Relaxed structures from a DFT study of a free-standing (101) film of 3 cation layers cut from polar orthorhombic (Pca21) HfO2; polar axis c, bare, faces named by its polarization as cut

They can include metastable forms, forms that only their symmetry keeps from distorting, and reference structures, such as a clean host or a free molecule. Many lattices were held, and may come from another functional. Learned potentials proposed many of the starting structures, and made any amorphous part.

A film (6 Hf and 12 O atoms), relaxed in r2SCAN+rVV10:
18
Lattice="5.0147 0 0 0 7.2581 0 0 0 19.5" pbc="T T F"
O 1.887 5.83 6.975
O 4.582 3.204 7.736
O 2.125 2.014 7.868
Hf 1.214 4.21 7.936
Hf 1.373 0.115 8.142
O 0.149 5.801 8.798
Hf 3.657 2.276 9.271
O 2.41 4.095 9.553
O 2.68 7.188 9.58
O 0.252 1.046 9.701
Hf 3.79 5.607 10.374
O 4.787 3.765 10.489
O 2.685 2.053 11.045
Hf 1.266 0.436 11.436
Hf 1.456 3.573 11.503
O 2.186 5.486 11.756
O 4.719 6.549 11.771
O 0.741 1.987 12.525

A film (6 Hf and 12 O atoms), relaxed in r2SCAN+rVV10:
18
Lattice="5.0147 0 0 0 7.2581 0 0 0 19.3" pbc="T T F"
O 1.994 5.874 7.008
O 4.619 3.125 7.417
O 2.084 2.081 7.868
Hf 1.076 4.314 7.938
Hf 1.39 0.152 8.062
O 4.959 5.989 8.416
Hf 3.674 2.495 9.057
O 2.557 4.315 9.399
O 0.082 1.053 9.63
O 2.533 7.177 9.671
O 0.057 3.915 9.901
Hf 3.955 5.735 10.243
O 2.669 2.241 10.885
Hf 1.224 0.82 11.239
Hf 1.537 3.916 11.362
O 0.53 6.149 11.432
O 3.009 5.105 11.883
O 0.618 2.356 12.292
